Relaxed surfaces of FeCr2Te4 (C2/m)

Miller indices refer to the conventional cell with roughly a = 12.9 Å, b = 3.9 Å, c = 6.7 Å, beta = 120.3°. A slab's termination, or an adsorbate's site, needn't be the most stable one. Unless it was free, the lattice is the bulk crystal's, which may come from another functional.

A (40-1) slab (16 Cr, 8 Fe and 32 Te atoms, net moment 79.6 μB), relaxed in r2SCAN:
56
Lattice="8.1812 0 0 2.0453 12.0181 0 0 0 28.2013" pbc="T T F"
Te 2.047 9.234 7.18
Te 6.137 9.266 7.263
Fe 2.046 11.755 7.604
Cr 4.129 7.713 8.195
Cr 8.145 7.714 8.196
Te 2.047 5.889 8.672
Te 6.137 5.881 8.68
Te 2.069 0.295 8.992
Te 6.114 0.295 8.993
Cr 6.136 10.49 9.704
Cr 2.047 10.468 9.862
Fe 4.086 6.08 10.555
Fe 8.188 6.088 10.556
Te 4.115 8.877 10.599
Te 8.159 8.878 10.599
Te 4.091 3.31 10.694
Te 8.182 3.318 10.69
Cr 2.032 1.649 11.453
Cr 6.151 1.648 11.455
Te 2.048 11.885 12.214
Te 6.135 11.879 12.159
Te 2.045 6.318 12.562
Te 6.137 6.307 12.568
Cr 4.09 4.507 13.171
Cr 8.183 4.507 13.172
Te 2.047 2.831 13.912
Te 6.135 2.833 13.912
Fe 2.064 0.073 14.101
Fe 6.117 0.074 14.1
Te 4.091 9.332 14.29
Te 8.179 9.334 14.289
Cr 2.044 7.658 15.029
Cr 6.136 7.657 15.031
Te 8.181 5.846 15.64
Te 4.09 5.857 15.633
Te 4.092 0.286 16.043
Te 8.179 0.28 15.988
Cr 4.076 10.517 16.746
Cr 8.194 10.515 16.748
Te 2.044 8.847 17.511
Te 6.136 8.854 17.507
Te 2.067 3.286 17.602
Te 6.111 3.288 17.602
Fe 2.039 6.077 17.646
Fe 6.141 6.084 17.646
Cr 8.179 1.696 18.34
Cr 4.09 1.674 18.498
Te 4.112 11.869 19.209
Te 8.157 11.87 19.21
Te 4.089 6.284 19.522
Te 8.18 6.275 19.529
Cr 2.081 4.451 20.006
Cr 6.098 4.451 20.006
Fe 8.181 0.409 20.597
Te 4.09 2.898 20.938
Te 8.18 2.93 21.021

A (30-1) slab (10 Cr, 5 Fe and 20 Te atoms, net moment 49.9 μB), relaxed in r2SCAN:
35
Lattice="4.0906 0 0 0 18.3242 0 0 0 24.1683" pbc="T T F"
Te 0 5.353 7.14
Te 0 13.927 7.159
Te 0 10.332 7.3
Cr 2.045 12.139 7.631
Te 0 1.651 7.699
Cr 2.045 3.568 7.688
Fe 0 7.867 7.988
Te 2.045 16.827 9.155
Fe 2.045 1.314 9.559
Te 2.045 7.747 9.676
Cr 0 15.019 9.672
Cr 0 5.803 9.976
Te 2.045 13.13 10.172
Te 2.045 4.048 10.333
Te 0 1.09 11.552
Te 0 10.332 11.847
Cr 2.045 17.511 11.796
Fe 0 13.05 12.084
Te 0 15.767 12.321
Cr 2.045 8.588 12.372
Te 0 6.685 12.616
Te 2.045 3.727 13.835
Te 2.045 12.969 13.996
Cr 0 1.971 14.192
Te 2.045 0.028 14.493
Cr 0 11.08 14.496
Fe 2.045 6.461 14.609
Te 2.045 9.272 15.013
Fe 0 18.232 16.18
Cr 2.045 4.207 16.48
Te 0 6.124 16.47
Cr 2.045 13.96 16.537
Te 0 15.767 16.869
Te 0 2.422 17.028
Te 0 12.172 17.009
